Relaxed structures: P-421c Pd4Se(001) on Fm-3m Cu(110)

2 cells of Pd4Se(001) on 6 of Cu(110), with [110] along [001]; the film is strained by +1.9% and −3.9% in the plane and +1.9% along its normal. The learned potential PET-MAD placed the film on the substrate, for up to three pairs of terminations. DFT then relaxed up to 6 Å on each side of the interface, with the rest of the substrate held and the rest of the film rigid, and the same atoms of each slab alone.

The interface (60 Cu, 40 Pd and 10 Se atoms), relaxed in r2SCAN+rVV10:
110
Lattice="0 7.1388 0 -7.5718 0 0 0 0 40.32" pbc="T T F"
Cu -6.306 1.783 7.154
Cu -3.782 1.783 7.154
Cu -1.258 1.783 7.154
Cu -6.306 5.352 7.154
Cu -3.782 5.352 7.154
Cu -1.258 5.352 7.154
Cu -7.568 3.568 8.29
Cu -5.044 3.568 8.29
Cu -2.52 3.568 8.29
Cu -7.568 7.137 8.29
Cu -5.044 7.137 8.29
Cu -2.52 7.137 8.29
Cu -6.305 1.785 9.587
Cu -3.781 1.785 9.587
Cu -1.257 1.785 9.587
Cu -6.305 5.354 9.587
Cu -3.781 5.354 9.587
Cu -1.257 5.354 9.587
Cu -7.57 0 10.822
Cu -5.046 0 10.822
Cu -2.523 0 10.822
Cu -7.57 3.569 10.822
Cu -5.046 3.569 10.822
Cu -2.523 3.569 10.822
Cu -6.31 1.785 12.06
Cu -3.786 1.785 12.06
Cu -1.262 1.785 12.06
Cu -6.31 5.354 12.06
Cu -3.786 5.354 12.06
Cu -1.262 5.354 12.06
Cu -2.527 0.004 13.346
Cu -5.047 3.575 13.322
Cu -2.527 3.566 13.346
Cu -0.01 3.576 13.331
Cu -5.044 7.133 13.331
Cu -0.008 7.133 13.322
Cu -6.316 1.785 14.541
Cu -3.787 1.783 14.602
Cu -1.273 1.789 14.602
Cu -6.316 5.355 14.59
Cu -3.783 5.357 14.595
Cu -1.279 5.352 14.595
Cu -5.049 3.586 15.799
Cu -0.012 3.59 15.838
Cu -5.054 7.121 15.838
Cu -0.018 7.124 15.8
Cu -2.523 3.589 15.89
Cu -2.544 7.122 15.889
Cu -6.322 1.785 16.985
Cu -3.76 1.795 17.123
Cu -1.313 1.777 17.122
Cu -3.824 5.335 17.154
Cu -6.323 5.357 17.186
Cu -1.249 5.377 17.153
Cu -7.439 0.137 18.206
Cu -5.21 3.437 18.202
Cu -5.01 0.07 18.298
Cu -0.067 3.503 18.295
Cu -2.549 3.678 18.437
Cu -2.528 7.035 18.434
Pd -4.5 5.156 19.736
Pd -0.588 5.553 19.734
Pd -1.095 1.636 19.758
Pd -3.989 1.941 19.758
Pd -6.163 0.406 20.528
Pd -6.491 3.169 20.526
Pd -2.235 3.967 20.968
Pd -2.854 6.747 20.963
Se -6.332 5.357 21.565
Se -2.545 1.786 21.854
Pd -0.2 1.412 22.53
Pd -4.888 2.168 22.532
Pd -4.121 4.85 22.675
Pd -0.97 5.869 22.677
Pd -6.799 3.962 23.632
Pd -5.866 6.754 23.632
Pd -3.131 0.372 23.758
Pd -1.963 3.203 23.758
Se -6.33 1.788 24.592
Se -2.545 5.357 24.607
Pd -1.038 1.306 25.494
Pd -4.053 2.272 25.496
Pd -4.824 4.875 25.494
Pd -0.268 5.841 25.496
Pd -5.809 0.387 26.588
Pd -6.854 3.187 26.587
Pd -2.023 3.956 26.588
Pd -3.068 6.756 26.587
Se -2.544 1.786 27.487
Se -6.33 5.356 27.487
Pd -0.268 1.303 28.382
Pd -4.822 2.265 28.39
Pd -4.053 4.873 28.382
Pd -1.036 5.835 28.39
Pd -3.056 0.407 29.452
Pd -2.027 3.166 29.451
Pd -6.842 3.976 29.452
Pd -5.813 6.735 29.451
Se -6.338 1.784 30.338
Se -2.552 5.353 30.338
Pd -4.091 2.26 31.348
Pd -0.305 5.829 31.348
Pd -0.999 1.312 31.354
Pd -4.785 4.881 31.354
Pd -5.773 0.313 32.213
Pd -6.881 3.257 32.22
Pd -1.987 3.882 32.213
Pd -3.095 6.827 32.22
Se -2.552 1.788 33.244
Se -6.338 5.357 33.244

The strained slab of P-421c Pd4Se(001) alone (40 Pd and 10 Se atoms), relaxed in r2SCAN+rVV10:
50
Lattice="0 7.1388 0 -7.5718 0 0 0 0 26.88" pbc="T T F"
Pd -0.934 1.328 6.755
Pd -4.17 2.256 6.755
Pd -4.72 4.898 6.755
Pd -0.384 5.825 6.755
Pd -5.927 0.434 7.62
Pd -6.749 3.149 7.62
Pd -2.141 4.003 7.62
Pd -2.963 6.719 7.62
Se -2.552 1.792 8.451
Se -6.338 5.361 8.451
Pd -0.252 1.317 9.48
Pd -4.853 2.267 9.48
Pd -4.038 4.887 9.48
Pd -1.067 5.837 9.48
Pd -3.063 0.405 10.509
Pd -2.043 3.179 10.508
Pd -6.849 3.974 10.509
Pd -5.829 6.748 10.508
Se -6.337 1.792 11.434
Se -2.551 5.361 11.434
Pd -1.044 1.31 12.323
Pd -4.06 2.276 12.325
Pd -4.83 4.879 12.323
Pd -0.274 5.845 12.325
Pd -5.815 0.391 13.417
Pd -6.861 3.191 13.416
Pd -2.029 3.96 13.417
Pd -3.075 6.76 13.416
Se -2.551 1.79 14.316
Se -6.337 5.36 14.316
Pd -0.274 1.307 15.211
Pd -4.828 2.269 15.219
Pd -4.06 4.877 15.211
Pd -1.042 5.839 15.219
Pd -3.062 0.411 16.281
Pd -2.034 3.17 16.28
Pd -6.848 3.98 16.281
Pd -5.819 6.739 16.28
Se -6.344 1.788 17.168
Se -2.558 5.357 17.168
Pd -1.005 1.315 18.183
Pd -4.097 2.264 18.177
Pd -4.791 4.885 18.183
Pd -0.311 5.833 18.177
Pd -5.779 0.317 19.043
Pd -6.887 3.261 19.049
Pd -1.993 3.886 19.043
Pd -3.101 6.831 19.049
Se -2.558 1.792 20.073
Se -6.344 5.361 20.073

The interface (60 Cu, 40 Pd and 10 Se atoms), relaxed in r2SCAN+rVV10:
110
Lattice="0 7.1388 0 -7.5718 0 0 0 0 40.32" pbc="T T F"
Cu -6.306 1.783 7.243
Cu -3.782 1.783 7.243
Cu -1.258 1.783 7.243
Cu -6.306 5.352 7.243
Cu -3.782 5.352 7.243
Cu -1.258 5.352 7.243
Cu -7.568 3.568 8.378
Cu -5.044 3.568 8.378
Cu -2.52 3.568 8.378
Cu -7.568 7.137 8.378
Cu -5.044 7.137 8.378
Cu -2.52 7.137 8.378
Cu -6.305 1.785 9.675
Cu -3.781 1.785 9.675
Cu -1.257 1.785 9.675
Cu -6.305 5.354 9.675
Cu -3.781 5.354 9.675
Cu -1.257 5.354 9.675
Cu -7.57 0 10.91
Cu -5.046 0 10.91
Cu -2.523 0 10.91
Cu -7.57 3.569 10.91
Cu -5.046 3.569 10.91
Cu -2.523 3.569 10.91
Cu -6.31 1.785 12.149
Cu -3.786 1.785 12.149
Cu -1.262 1.785 12.149
Cu -6.31 5.354 12.149
Cu -3.786 5.354 12.149
Cu -1.262 5.354 12.149
Cu -5.046 0.002 13.428
Cu -5.048 3.564 13.424
Cu -2.525 3.568 13.424
Cu 0 3.573 13.421
Cu -7.57 7.133 13.417
Cu -2.529 7.138 13.418
Cu -6.314 1.784 14.68
Cu -3.786 1.789 14.683
Cu -1.259 1.781 14.661
Cu -6.304 5.349 14.669
Cu -3.788 5.346 14.68
Cu -1.267 5.351 14.683
Cu -5.044 0.002 15.943
Cu -5.056 3.555 15.941
Cu -0.002 3.575 15.936
Cu -7.558 7.127 15.915
Cu -2.535 7.131 15.917
Cu -2.517 3.572 15.952
Cu -1.271 1.78 17.14
Cu -6.303 1.802 17.22
Cu -3.781 1.81 17.226
Cu -6.299 5.328 17.208
Cu -3.799 5.306 17.198
Cu -1.249 5.359 17.231
Cu -7.491 0.001 18.362
Cu -7.553 3.604 18.416
Cu -5.061 7.102 18.376
Cu -2.595 7.106 18.354
Cu -5.046 3.54 18.469
Cu -2.532 3.588 18.495
Pd -1.299 1.643 19.66
Pd -6.156 1.766 19.913
Pd -3.906 5.255 19.861
Pd -1.187 5.744 19.956
Se -4.243 0.403 20.678
Se -0.427 3.625 20.818
Pd -2.91 3.125 21.412
Pd -5.698 3.988 21.525
Pd -6.57 6.608 21.522
Pd -2.069 0.483 21.894
Pd -7.496 2.098 22.662
Pd -3.874 5.742 22.661
Pd -4.824 1.364 22.83
Pd -1.13 4.916 22.781
Se -4.185 3.564 23.577
Se -0.397 7.06 23.604
Pd -1.959 2.963 24.509
Pd -6.519 3.946 24.458
Pd -5.751 6.548 24.544
Pd -2.748 0.365 24.564
Pd -7.478 1.322 25.594
Pd -4.748 2.091 25.596
Pd -3.692 4.891 25.594
Pd -0.962 5.66 25.596
Se -0.433 3.49 26.494
Se -4.219 7.059 26.494
Pd -1.942 0.406 27.397
Pd -2.713 3.01 27.395
Pd -5.728 3.976 27.397
Pd -6.499 6.579 27.395
Pd -4.729 1.45 28.427
Pd -7.472 1.952 28.421
Pd -0.943 5.02 28.427
Pd -3.687 5.521 28.421
Se -4.227 3.493 29.706
Se -0.441 7.063 29.706
Pd -1.897 2.99 30.03
Pd -5.683 6.56 30.03
Pd -2.772 0.366 30.085
Pd -6.558 3.936 30.085
Pd -4.773 1.623 31.448
Pd -0.987 5.192 31.448
Pd -7.551 1.731 31.5
Pd -3.765 5.3 31.5
Pd -1.959 0.321 32.625
Pd -2.738 2.953 32.56
Pd -5.745 3.89 32.625
Pd -6.524 6.522 32.56
Se -0.481 3.502 33.16
Se -4.267 7.071 33.16

The strained slab of P-421c Pd4Se(001) alone (40 Pd and 10 Se atoms), relaxed in r2SCAN+rVV10:
50
Lattice="0 7.1388 0 -7.5718 0 0 0 0 26.88" pbc="T T F"
Se -3.164 1.508 6.7
Pd -0.609 1.562 6.929
Pd -5.438 2.01 7.4
Pd -1.429 5.968 7.359
Se -0.083 3.897 7.452
Pd -4.143 6.574 7.469
Pd -2.833 3.566 8.109
Pd -6.617 6.896 8.521
Pd -5.609 4.433 8.642
Pd -2.243 0.856 8.963
Pd -7.431 2.297 9.539
Pd -4.735 1.281 9.847
Pd -0.719 4.934 9.761
Pd -3.471 5.711 9.866
Se -0.417 0.078 10.534
Se -4.147 3.505 10.527
Pd -1.877 3.038 11.427
Pd -6.423 3.927 11.529
Pd -5.717 6.515 11.491
Pd -2.629 0.472 11.652
Pd -7.433 1.301 12.58
Pd -4.702 2.07 12.582
Pd -3.647 4.87 12.58
Pd -0.916 5.64 12.582
Se -0.387 3.469 13.48
Se -4.173 7.039 13.48
Pd -1.897 0.386 14.383
Pd -2.667 2.989 14.381
Pd -5.683 3.955 14.383
Pd -6.453 6.558 14.381
Pd -4.683 1.43 15.413
Pd -7.427 1.931 15.407
Pd -0.897 4.999 15.413
Pd -3.641 5.501 15.407
Se -4.181 3.473 16.692
Se -0.395 7.042 16.692
Pd -1.851 2.97 17.016
Pd -5.637 6.539 17.016
Pd -2.727 0.346 17.071
Pd -6.512 3.915 17.071
Pd -4.727 1.602 18.434
Pd -0.941 5.171 18.434
Pd -7.506 1.71 18.486
Pd -3.72 5.28 18.486
Pd -2.693 2.932 19.546
Pd -6.479 6.501 19.546
Pd -1.914 0.3 19.611
Pd -5.7 3.869 19.611
Se -0.436 3.481 20.146
Se -4.222 7.05 20.146

The interface (60 Cu, 40 Pd and 10 Se atoms), relaxed in r2SCAN+rVV10:
110
Lattice="0 7.1388 0 -7.5718 0 0 0 0 40.32" pbc="T T F"
Cu -6.306 1.783 7.426
Cu -3.782 1.783 7.426
Cu -1.258 1.783 7.426
Cu -6.306 5.352 7.426
Cu -3.782 5.352 7.426
Cu -1.258 5.352 7.426
Cu -7.568 3.568 8.561
Cu -5.044 3.568 8.561
Cu -2.52 3.568 8.561
Cu -7.568 7.137 8.561
Cu -5.044 7.137 8.561
Cu -2.52 7.137 8.561
Cu -6.305 1.785 9.859
Cu -3.781 1.785 9.859
Cu -1.257 1.785 9.859
Cu -6.305 5.354 9.859
Cu -3.781 5.354 9.859
Cu -1.257 5.354 9.859
Cu -7.57 0 11.094
Cu -5.046 0 11.094
Cu -2.523 0 11.094
Cu -7.57 3.569 11.094
Cu -5.046 3.569 11.094
Cu -2.523 3.569 11.094
Cu -6.31 1.785 12.332
Cu -3.786 1.785 12.332
Cu -1.262 1.785 12.332
Cu -6.31 5.354 12.332
Cu -3.786 5.354 12.332
Cu -1.262 5.354 12.332
Cu -2.526 0.005 13.61
Cu -5.053 3.571 13.595
Cu -2.525 3.568 13.606
Cu -0.009 3.574 13.598
Cu -5.051 7.137 13.589
Cu -0.006 7.134 13.61
Cu -6.321 1.781 14.844
Cu -3.795 1.79 14.851
Cu -1.263 1.781 14.882
Cu -6.319 5.353 14.857
Cu -3.791 5.351 14.858
Cu -1.277 5.358 14.877
Cu -5.062 0.001 16.081
Cu -2.538 -0.001 16.131
Cu -5.061 3.571 16.1
Cu -2.532 3.573 16.129
Cu -0.015 3.571 16.103
Cu -0.014 7.131 16.143
Cu -6.34 1.789 17.361
Cu -3.785 1.793 17.351
Cu -1.294 1.771 17.41
Cu -6.331 5.36 17.369
Cu -3.793 5.366 17.376
Cu -1.28 5.365 17.42
Cu -5.08 0.055 18.519
Cu -2.534 0.003 18.648
Cu -5.007 3.541 18.568
Cu -0.057 3.521 18.573
Cu -2.577 3.564 18.644
Cu -0.023 0.015 18.71
Pd -6.219 1.858 20.02
Pd -3.954 5.435 20.031
Pd -1.343 1.819 20.086
Se -6.443 5.035 20.092
Pd -1.333 5.244 20.132
Se -4.039 0.901 20.658
Pd -3.39 3.136 21.286
Pd -7.046 6.889 21.543
Pd -2.216 0.015 22.003
Pd -5.995 3.758 22.125
Se -0.071 1.93 22.365
Se -3.444 5.111 22.695
Pd -4.861 1.369 23.121
Pd -0.966 4.862 23.085
Pd -2.087 2.351 23.6
Pd -5.614 5.971 23.651
Pd -0.252 0.275 24.394
Pd -6.932 2.995 24.588
Pd -4.225 3.808 24.605
Pd -2.978 6.636 24.619
Se -3.615 1.639 25.442
Se -7.401 5.208 25.442
Pd -5.895 1.158 26.343
Pd -1.338 2.125 26.345
Pd -2.109 4.728 26.343
Pd -5.124 5.694 26.345
Pd -3.094 0.24 27.437
Pd -4.139 3.039 27.436
Pd -6.879 3.809 27.437
Pd -0.353 6.609 27.436
Se -7.398 1.638 28.311
Se -3.612 5.207 28.311
Pd -5.114 1.17 29.22
Pd -2.113 2.108 29.223
Pd -1.328 4.739 29.22
Pd -5.899 5.677 29.223
Pd -0.322 0.248 30.277
Pd -6.9 3.034 30.276
Pd -4.108 3.817 30.277
Pd -3.114 6.603 30.276
Se -3.619 1.637 31.295
Se -7.405 5.206 31.295
Pd -5.881 1.176 32.096
Pd -1.352 2.102 32.097
Pd -2.096 4.746 32.096
Pd -5.138 5.671 32.097
Pd -3.089 0.015 32.987
Pd -4.144 3.265 32.983
Pd -6.875 3.584 32.987
Pd -0.358 6.834 32.983

The strained slab of P-421c Pd4Se(001) alone (40 Pd and 10 Se atoms), relaxed in r2SCAN+rVV10:
50
Lattice="0 7.1388 0 -7.5718 0 0 0 0 26.88" pbc="T T F"
Se -3.677 1.591 6.826
Se -7.463 5.16 6.827
Pd -5.925 1.099 7.811
Pd -1.428 2.079 7.81
Pd -2.139 4.668 7.811
Pd -5.214 5.649 7.811
Pd -3.163 0.18 8.732
Pd -4.191 2.999 8.735
Pd -6.948 3.749 8.732
Pd -0.406 6.568 8.734
Se -7.463 1.589 9.672
Se -3.677 5.159 9.671
Pd -5.161 1.102 10.586
Pd -2.191 2.077 10.585
Pd -1.375 4.671 10.585
Pd -5.978 5.646 10.585
Pd -6.922 2.979 11.649
Pd -4.217 3.769 11.65
Pd -3.136 6.548 11.649
Pd -0.431 0.2 11.65
Se -3.675 1.589 12.548
Se -7.461 5.158 12.548
Pd -5.955 1.108 13.448
Pd -2.169 4.677 13.448
Pd -1.398 2.074 13.45
Pd -5.184 5.644 13.45
Pd -3.154 0.189 14.542
Pd -4.199 2.989 14.541
Pd -6.939 3.759 14.542
Pd -0.413 6.559 14.541
Se -7.458 1.587 15.416
Se -3.672 5.157 15.416
Pd -5.174 1.12 16.326
Pd -2.173 2.057 16.328
Pd -1.388 4.689 16.326
Pd -5.959 5.627 16.328
Pd -0.382 0.198 17.382
Pd -6.96 2.984 17.381
Pd -4.168 3.767 17.382
Pd -3.174 6.553 17.381
Se -3.679 1.586 18.4
Se -7.465 5.156 18.4
Pd -5.942 1.126 19.201
Pd -1.412 2.052 19.202
Pd -2.156 4.696 19.201
Pd -5.198 5.621 19.202
Pd -4.204 3.214 20.088
Pd -6.935 3.534 20.092
Pd -0.418 6.784 20.088
Pd -3.149 7.104 20.092
